Relaxed surfaces of TiCrC2 (P63/mmc)

Miller indices refer to the conventional cell with roughly a = 2.9 Å, c = 9.7 Å. A slab's termination, or an adsorbate's site, needn't be the most stable one. Unless it was free, the lattice is the bulk crystal's, which may come from another functional.

A (10-10) slab (20 C, 10 Cr and 10 Ti atoms), relaxed in PBEsol:
40
Lattice="2.9145 0 0 0 9.6511 0 0 0 28.1613" pbc="T T F"
Cr 1.457 2.413 7.699
C 0 1.153 8.155
C 0 3.672 8.155
Ti 1.457 4.864 9.04
Ti 1.457 9.613 9.04
C 0 6.483 9.662
C 0 7.993 9.662
Cr 0 2.413 9.864
C 1.457 1.233 10.676
C 1.457 3.593 10.676
Cr 1.457 7.238 10.839
Ti 0 4.89 11.556
Ti 0 9.587 11.556
Cr 1.457 2.413 12.339
C 1.457 6.115 12.442
C 1.457 8.362 12.442
C 0 1.274 13.184
C 0 3.552 13.184
Cr 0 7.238 13.306
Ti 1.457 0 14.081
Ti 1.457 4.826 14.081
Cr 0 2.413 14.856
C 0 6.099 14.978
C 0 8.377 14.978
C 1.457 1.289 15.72
C 1.457 3.536 15.72
Cr 1.457 7.238 15.822
Ti 0 0.064 16.605
Ti 0 4.761 16.605
Cr 1.457 2.413 17.322
C 1.457 6.058 17.486
C 1.457 8.418 17.486
Cr 0 7.238 18.298
C 0 1.658 18.5
C 0 3.168 18.5
Ti 1.457 0.038 19.121
Ti 1.457 4.787 19.121
C 0 5.979 20.006
C 0 8.498 20.006
Cr 1.457 7.238 20.462

A (10-12) slab (40 C, 20 Cr and 20 Ti atoms), relaxed in PBEsol with the first 30 atoms held:
80
Lattice="5.8289 0 0 0 10.8915 0 0 0 25.8827" pbc="T T F"
Ti 0 1.936 10.929
Ti 2.914 1.936 10.929
Ti 1.457 7.382 10.929
Ti 4.372 7.382 10.929
C 0 5.851 11.078
C 2.914 5.851 11.078
Cr 1.457 4.464 11.302
Cr 4.372 4.464 11.302
C 0 0.015 11.823
C 2.914 0.015 11.823
C 1.457 2.688 12.271
C 4.372 2.688 12.271
Cr 0 9.13 12.793
Cr 2.914 9.13 12.793
C 1.457 7.743 13.017
C 4.372 7.743 13.017
Ti 1.457 0.766 13.166
Ti 4.372 0.766 13.166
Ti 0 6.212 13.166
Ti 2.914 6.212 13.166
C 1.457 4.681 13.314
C 4.372 4.681 13.314
Cr 0 3.294 13.538
Cr 2.914 3.294 13.538
C 1.457 9.737 14.06
C 4.372 9.737 14.06
C 0 1.518 14.508
C 2.914 1.518 14.508
Cr 1.457 7.96 15.029
Cr 4.372 7.96 15.029
C 0.002 2.153 7.479
C 1.455 5.462 8.057
C 4.374 5.457 8.056
Cr 5.828 0.686 8.434
C 1.459 10.06 8.433
C 4.371 10.059 8.429
Cr 2.916 0.459 8.502
C 1.463 6.87 8.5
C 4.366 6.866 8.499
Ti 1.409 3.27 8.631
Ti 4.42 3.271 8.631
Ti 0.001 8.614 8.655
Ti 2.914 8.579 8.667
Cr 2.914 5.63 9.204
Cr 0 5.658 9.207
C 1.465 1.243 9.603
C 4.364 1.244 9.603
C 0 3.831 9.983
C 2.915 3.826 10
Cr 4.382 10.273 10.55
Cr 1.447 10.272 10.552
C 0 8.891 10.725
C 2.915 8.899 10.736
C 0.01 6.532 15.214
C 2.904 6.532 15.214
Ti 1.457 4.975 15.36
Ti 4.372 5.026 15.379
Ti 2.929 10.489 15.414
Ti 5.815 10.49 15.413
C 2.925 3.496 15.587
C 5.818 3.497 15.587
Cr 1.456 2.119 15.801
Cr 4.373 2.122 15.81
C 0.028 8.585 16.354
C 2.887 8.585 16.354
C 1.457 0.287 16.746
C 4.372 0.239 16.789
Cr 0.107 6.727 17.084
Cr 2.806 6.727 17.083
C 1.457 5.434 17.518
Ti 0.008 3.859 17.636
Ti 2.907 3.859 17.635
Ti 4.372 9.051 17.644
Ti 1.457 9.313 17.584
Cr 2.922 1.078 17.812
Cr 5.822 1.078 17.812
C 4.371 5.595 17.752
C 1.457 2.404 17.935
C 4.372 2.404 17.928
C 4.372 6.971 18.208

A (11-29) slab (48 C, 24 Cr and 24 Ti atoms), relaxed in PBEsol with the first 37 atoms held:
96
Lattice="5.048 0 0 2.524 16.2834 0 0 0 24.8907" pbc="T T F"
C 3.365 8.831 10.547
Cr 4.207 10.671 10.589
C 3.365 12.512 10.631
Ti 2.524 14.449 10.805
C 4.207 0.102 10.978
Cr 3.365 1.943 11.021
C 4.207 3.783 11.063
Ti 5.048 5.72 11.237
C 5.889 7.657 11.41
Cr 1.683 9.498 11.453
C 5.889 11.338 11.495
Ti 5.048 13.275 11.668
C 4.207 15.212 11.842
Cr 0.841 0.769 11.884
C 1.683 2.609 11.927
Ti 2.524 4.546 12.1
C 3.365 6.483 12.274
Cr 4.207 8.324 12.316
C 3.365 10.164 12.359
Ti 2.524 12.101 12.532
C 6.731 14.038 12.706
Cr 5.889 15.879 12.748
C 4.207 1.436 12.79
Ti 5.048 3.373 12.964
C 0.841 5.31 13.138
Cr 1.683 7.15 13.18
C 5.889 8.991 13.222
Ti 5.048 10.928 13.396
C 4.207 12.865 13.569
Cr 3.365 14.705 13.612
C 1.683 0.262 13.654
Ti 2.524 2.199 13.828
C 3.365 4.136 14.001
Cr 4.207 5.976 14.044
C 3.365 7.817 14.086
Ti 2.524 9.754 14.26
C 6.731 11.691 14.433
Ti 5.04 3.204 7.423
C 4.289 4.984 7.507
C 4.181 8.475 7.622
Cr 3.492 6.777 7.802
Ti 4.982 10.589 7.88
C 5.825 12.484 7.891
C 5.904 16.035 8.051
C 1.725 3.686 8.226
Cr 6.591 14.274 8.219
Ti 2.562 1.732 8.316
C 1.785 7.226 8.413
Cr 0.893 5.489 8.561
Ti 2.58 9.263 8.728
C 3.334 11.226 8.713
C 3.267 14.738 8.807
Cr 4.195 13.01 8.955
Ti 5.015 0.489 9.11
C 4.211 2.482 9.19
Cr 3.343 4.316 9.276
C 4.249 6.177 9.4
Ti 5.107 8.107 9.51
C 5.909 10.047 9.638
Cr 6.748 11.855 9.678
C 5.855 13.708 9.829
Ti 5.007 15.621 9.932
C 1.681 1.289 10.074
Cr 0.856 3.114 10.149
C 1.684 4.958 10.235
Ti 2.549 6.895 10.417
Cr 5.905 13.518 14.464
C 6.718 15.346 14.52
Ti 5.029 1.004 14.658
C 0.82 2.945 14.817
Cr 1.71 4.805 14.948
C 5.911 6.614 14.992
Ti 5.099 8.545 15.126
C 4.243 10.466 15.23
Cr 3.357 12.319 15.383
C 4.207 14.125 15.406
Ti 4.989 16.076 15.594
Cr 4.225 3.701 15.716
C 3.305 1.817 15.821
C 3.35 5.462 15.919
Ti 2.58 7.404 15.91
Cr 5.895 11.156 16.103
C 1.776 9.441 16.255
C 6.767 12.924 16.338
Ti 2.479 14.86 16.314
Cr 1.495 2.479 16.536
C 0.728 0.617 16.677
C 0.814 4.25 16.737
Ti 4.984 6.123 16.768
Cr 3.502 9.894 16.845
C 4.192 8.173 17.016
C 3.307 2.669 17.071
C 4.267 11.674 17.181
Ti 5.12 13.562 17.179
Cr 4.131 0.941 17.362
C 5.935 15.564 17.463

A (10-13) slab (48 C, 24 Cr and 24 Ti atoms), relaxed in PBEsol:
96
Lattice="5.8289 0 0 1.4572 12.267 0 0 0 26.6146" pbc="T T F"
Ti 5.829 3.701 7.445
C 2.915 1.353 7.895
C 5.83 1.752 7.881
C 2.913 7.509 8.188
C 5.829 7.538 8.195
Cr 1.438 6.293 8.405
Cr 4.39 6.295 8.406
Ti 1.459 9.201 8.392
Ti 4.37 9.214 8.378
C 2.895 10.691 8.356
C 5.848 10.691 8.356
C 1.478 4.302 8.64
C 4.351 4.304 8.639
Cr 1.458 12.114 8.591
Cr 4.372 12.087 8.651
Ti 1.489 2.245 9.275
Ti 4.339 2.244 9.273
C 1.442 0.186 9.912
C 4.387 0.185 9.912
Cr 2.915 4.635 10.088
Cr 5.829 4.673 10.14
C 1.454 6.094 10.247
C 4.375 6.094 10.248
Ti 2.914 7.629 10.389
Ti 5.829 7.642 10.397
C 4.37 9.147 10.444
C 1.459 9.146 10.458
Cr 2.913 10.51 10.509
Cr 5.83 10.511 10.511
C 2.915 2.749 10.74
C 5.828 2.751 10.751
Ti 2.915 0.692 11.327
Ti 5.829 0.71 11.317
C 1.457 10.9 11.863
C 4.372 10.903 11.863
Cr 1.457 3.111 12.121
Cr 4.372 3.11 12.12
C 2.914 4.502 12.14
C 5.829 4.503 12.155
Ti 1.456 6.029 12.331
Ti 4.373 6.028 12.332
C 2.916 7.572 12.472
C 5.827 7.573 12.475
Cr 1.458 8.971 12.48
Cr 4.37 8.974 12.473
C 1.46 1.188 12.782
C 4.369 1.188 12.781
Ti 2.913 11.389 13.307
Ti 5.83 11.39 13.308
C 2.917 9.324 13.834
C 5.826 9.325 13.833
Cr 2.916 1.538 14.142
Cr 5.828 1.541 14.135
C 1.459 2.939 14.139
C 4.37 2.94 14.142
Ti 2.914 4.484 14.283
Ti 5.83 4.483 14.284
C 1.457 6.009 14.46
C 4.372 6.01 14.475
Cr 2.914 7.402 14.494
Cr 5.83 7.401 14.494
C 1.457 11.879 14.752
C 4.372 11.876 14.751
Ti 1.457 9.802 15.297
Ti 4.372 9.82 15.288
C 1.458 7.761 15.864
C 4.371 7.763 15.874
Cr 1.456 0.001 16.103
Cr 4.373 0.002 16.106
C 2.916 1.366 16.17
C 5.828 1.366 16.156
Ti 1.457 2.87 16.217
Ti 4.372 2.883 16.225
C 2.912 4.418 16.367
C 5.832 4.418 16.367
Cr 1.457 5.839 16.475
Cr 4.372 5.877 16.526
C 2.899 10.327 16.703
C 5.844 10.326 16.702
Ti 2.947 8.268 17.341
Ti 5.797 8.268 17.34
C 2.935 6.208 17.975
C 5.809 6.21 17.975
Cr 1.456 10.665 18.024
Cr 4.372 10.692 17.964
Ti 2.916 1.299 18.236
Ti 5.828 1.311 18.222
Cr 2.896 4.217 18.209
Cr 5.848 4.22 18.209
C 2.895 12.088 18.259
C 5.848 12.088 18.258
C 1.457 2.974 18.42
C 4.373 3.003 18.426
C 1.457 8.76 18.733
C 4.371 9.159 18.719
Ti 1.457 6.811 19.17

A (20-21) slab (36 C, 18 Cr and 18 Ti atoms), relaxed in PBEsol with the first 30 atoms held:
72
Lattice="2.9145 0 0 1.4572 19.4665 0 0 0 27.6933" pbc="T T F"
C 2.914 15.195 11.584
Ti 2.914 4.13 11.834
C 1.457 10.301 11.792
C 2.914 17.426 11.876
C 1.457 12.532 12.084
Cr 1.457 1.629 12.355
Ti 2.914 8.915 12.46
Cr 1.457 16.201 12.564
C 1.457 5.298 12.835
C 2.914 0.404 13.044
C 1.457 7.529 13.127
Ti 2.914 13.7 13.085
C 2.914 2.635 13.335
Cr 1.457 11.198 13.607
Ti 2.914 18.485 13.711
Cr 2.914 6.305 13.815
C 1.457 14.868 14.087
Ti 1.457 3.803 14.337
C 2.914 9.974 14.295
C 1.457 17.099 14.378
C 2.914 12.205 14.587
Cr 2.914 1.302 14.858
Ti 1.457 8.588 14.962
Cr 2.914 15.874 15.067
C 2.914 4.971 15.338
C 1.457 0.077 15.546
C 2.914 7.202 15.63
Ti 1.457 13.373 15.588
C 1.457 2.308 15.838
Cr 2.914 10.871 16.109
Cr 1.457 2.252 7.691
C 2.914 0.962 8.003
C 2.914 3.443 8.311
Ti 2.914 19.146 8.765
Cr 1.457 11.737 8.902
C 2.914 10.454 9.241
Ti 1.457 4.5 9.341
C 1.457 17.636 9.39
C 2.914 12.888 9.557
Cr 2.914 1.984 9.857
Ti 1.457 9.188 9.98
C 2.914 6.016 10.149
Cr 2.914 16.674 10.181
C 2.914 7.514 10.343
C 1.457 0.743 10.534
Ti 1.457 13.974 10.575
C 1.457 3.012 10.811
Cr 2.914 11.487 11.111
Ti 1.457 18.847 11.239
Cr 1.457 6.624 11.407
Ti 1.457 18.196 16.208
Cr 1.457 5.978 16.293
C 2.914 14.509 16.612
Ti 2.914 3.416 16.805
C 2.914 16.815 16.902
C 1.457 9.927 17.079
Cr 1.457 0.988 17.287
C 1.457 11.461 17.321
Ti 2.914 8.175 17.499
Cr 1.457 15.556 17.56
C 1.457 4.569 17.766
Ti 2.914 13.01 18.083
C 1.457 6.922 18.237
C 2.914 0.104 18.349
C 2.914 1.611 18.538
Cr 2.914 5.511 18.685
Ti 2.914 17.877 18.707
C 1.457 14.084 19.103
Ti 1.457 3.199 19.314
C 1.457 16.582 19.423
Cr 2.914 15.273 19.711
C 2.914 4.428 20.075

A (10-12) slab (20 C, 10 Cr and 10 Ti atoms), relaxed in PBEsol:
40
Lattice="2.9145 0 0 0 10.8915 0 0 0 26.331" pbc="T T F"
C 0 1.927 7.447
C 1.457 9.992 8.414
Cr 0 0.525 8.475
Ti 1.457 2.931 8.579
Ti 0 8.582 8.719
C 1.457 6.913 8.828
Cr 0 5.754 9.236
C 1.457 1.175 9.655
C 0 3.853 9.852
Cr 1.457 10.263 10.6
C 0 8.914 10.779
Ti 0 1.965 10.933
Ti 1.457 7.424 10.978
C 0 5.885 11.098
Cr 1.457 4.454 11.235
C 0 0.02 11.845
C 1.457 2.709 12.258
Cr 0 9.126 12.808
C 1.457 7.753 13.054
Ti 1.457 0.766 13.166
Ti 0 6.212 13.166
C 1.457 4.672 13.277
Cr 0 3.299 13.523
C 1.457 9.715 14.073
C 0 1.513 14.486
Cr 1.457 7.97 15.096
C 0 6.54 15.233
Ti 1.457 5.001 15.353
Ti 0 10.459 15.398
C 0 3.511 15.552
Cr 1.457 2.161 15.731
C 0 8.572 16.479
C 1.457 0.358 16.676
Cr 0 6.671 17.095
C 1.457 5.512 17.503
Ti 0 3.843 17.612
Ti 1.457 9.493 17.752
Cr 0 1.008 17.856
C 1.457 2.433 17.917
C 0 10.498 18.884

A (20-23) slab (36 C, 18 Cr and 18 Ti atoms), relaxed in PBEsol with the first 27 atoms held:
72
Lattice="2.9145 0 0 1.4572 20.7342 0 0 0 26.625" pbc="T T F"
C 2.914 9.569 11.247
Ti 1.457 8.063 11.56
C 2.914 6.557 11.873
Cr 1.457 0.095 12.049
Ti 2.914 2.649 12.147
C 2.914 11.663 12.069
Cr 1.457 5.202 12.245
C 1.457 14.368 12.226
C 1.457 19.475 12.422
Ti 2.914 17.969 12.735
C 1.457 16.463 13.048
C 2.914 0.835 13.243
Cr 2.914 10.002 13.224
Ti 1.457 12.555 13.322
C 1.457 3.54 13.401
Cr 2.914 15.108 13.42
C 1.457 8.647 13.597
Ti 2.914 7.141 13.909
C 1.457 5.635 14.222
C 1.457 10.742 14.418
Cr 1.457 19.908 14.399
Ti 1.457 1.727 14.497
Cr 2.914 4.28 14.595
C 2.914 13.447 14.576
C 2.914 18.553 14.771
Ti 1.457 17.047 15.084
C 2.914 15.541 15.397
C 2.914 13.094 7.509
C 2.914 0.411 7.633
Cr 1.457 1.726 7.577
Ti 2.914 19.738 8.089
C 1.457 18.144 8.357
C 2.914 2.681 8.498
Ti 1.457 14.206 8.537
Cr 2.914 11.805 8.677
C 1.457 10.382 8.766
Cr 2.914 17.037 8.898
Ti 2.914 9.016 9.224
C 1.457 7.356 9.483
Cr 2.914 0.968 9.686
Ti 1.457 3.499 9.74
C 2.914 15.241 9.721
C 1.457 12.573 9.784
Cr 2.914 6.257 10.027
C 2.914 20.377 10.063
Ti 1.457 18.907 10.431
C 2.914 17.395 10.73
C 1.457 1.765 10.866
Cr 1.457 10.886 10.911
C 2.914 4.462 10.96
Ti 2.914 13.492 10.976
Cr 1.457 15.994 11.035
Cr 1.457 9.082 15.512
Ti 2.914 11.577 15.618
C 2.914 2.607 15.707
Cr 1.457 14.194 15.74
C 2.914 20.661 15.736
Ti 1.457 6.187 16.272
C 2.914 7.98 16.303
Cr 2.914 18.852 16.621
C 2.914 4.814 16.717
Cr 1.457 3.373 16.813
C 1.457 12.462 16.827
Ti 2.914 0.962 16.932
C 2.914 9.403 16.869
C 1.457 17.73 17.15
Ti 2.914 16.03 17.416
Cr 2.914 13.163 17.947
C 1.457 14.635 17.852
C 1.457 2.066 17.964
Ti 1.457 10.753 17.997
C 2.914 11.781 19.035

A (10-11) slab (20 C, 10 Cr and 10 Ti atoms), relaxed in PBEsol with the first 16 atoms held:
40
Lattice="2.9145 0 0 1.4572 9.9757 0 0 0 27.8457" pbc="T T F"
Cr 1.457 5.938 11.827
Ti 2.914 3.391 12.03
Cr 1.457 0.844 12.234
C 1.457 9.519 12.763
C 1.457 4.424 13.17
C 2.914 1.72 13.332
Ti 2.914 8.06 13.251
C 1.457 6.601 13.739
Cr 2.914 5.3 14.269
Ti 1.457 2.753 14.472
Cr 2.914 0.206 14.676
C 2.914 8.88 15.205
C 2.914 3.786 15.612
Ti 1.457 7.421 15.693
C 1.457 1.081 15.774
C 2.914 5.962 16.181
Cr 1.457 1.945 7.598
C 2.914 0.646 7.805
C 2.914 3.002 8.398
Ti 2.914 9.279 8.426
C 1.457 7.731 8.88
Ti 1.457 3.951 9.541
Cr 2.914 6.703 9.562
Cr 2.914 1.44 9.782
C 1.457 0.172 10.31
C 2.914 5.04 10.649
C 1.457 2.365 10.863
Ti 1.457 8.736 10.852
C 2.914 7.284 11.336
Cr 1.457 4.666 16.686
Ti 2.914 2.056 16.865
Cr 2.914 9.535 17.053
C 1.457 3.073 17.968
C 1.457 8.5 17.957
Ti 2.914 6.691 18.157
C 2.914 0.002 18.365
C 1.457 5.349 18.731
Cr 2.914 3.886 18.999
Ti 1.457 1.501 19.325
C 2.914 2.624 20.231
